Relaxed structures: Fm-3m LaN(100) on I4/mmm BaO2(001)

1 cell of LaN(100) on 1 of BaO2(001), with [01-1] along [100]; the film is strained by +1.3% and +1.3% in the plane and −0.6% along its normal. The learned potential PET-MAD placed the film on the substrate, for up to three pairs of terminations. DFT then relaxed up to 6 Å on each side of the interface, with the rest of the substrate held and the rest of the film rigid, and the same atoms of each slab alone.

The interface (6 Ba, 9 La, 9 N and 12 O atoms), relaxed in r2SCAN+rVV10:
36
Lattice="3.7904 0 0 0 3.7904 0 0 0 56" pbc="T T F"
O 3.787 3.781 7.21
Ba 1.89 1.881 7.968
O 3.784 3.783 8.704
O 1.892 1.896 10.607
Ba 3.787 3.784 11.348
O 1.895 1.895 12.086
O 0 0 14.002
Ba 1.895 1.895 14.747
O 0 0 15.492
O 1.895 1.895 17.409
Ba 0 0 18.153
O 1.895 1.895 18.898
O 0 0 20.815
Ba 1.895 1.896 21.55
O 0 0.001 22.298
O 1.895 1.899 24.216
Ba 0.001 0.003 24.996
O 1.897 1.897 25.689
La 1.915 1.868 28.129
N 3.774 0.031 28.189
N 1.898 1.886 30.637
La 0.018 3.771 30.674
La 1.907 1.883 33.31
N 0.011 3.778 33.31
N 1.907 1.883 35.94
La 0.011 3.778 35.94
La 1.907 1.883 38.57
N 0.011 3.778 38.57
N 1.907 1.883 41.2
La 0.011 3.778 41.2
La 1.907 1.883 43.83
N 0.011 3.778 43.83
La 0.018 3.785 46.396
N 1.913 1.9 46.466
N 3.695 3.63 48.815
La 1.942 1.929 48.904

The strained slab of Fm-3m LaN(100) alone (9 La and 9 N atoms), relaxed in r2SCAN+rVV10:
18
Lattice="3.7904 0 0 0 3.7904 0 0 0 34.56" pbc="T T F"
La 1.985 1.887 6.839
N 3.581 3.78 6.982
N 1.924 1.888 9.294
La 0.035 3.781 9.373
La 1.905 1.887 12.02
N 0.009 3.782 12.02
N 1.905 1.887 14.65
La 0.009 3.782 14.65
La 1.905 1.887 17.28
N 0.009 3.782 17.28
N 1.905 1.887 19.91
La 0.009 3.782 19.91
La 1.905 1.887 22.54
N 0.009 3.782 22.54
La 0.016 3.788 25.106
N 1.911 1.903 25.175
N 3.693 3.633 27.525
La 1.94 1.933 27.614
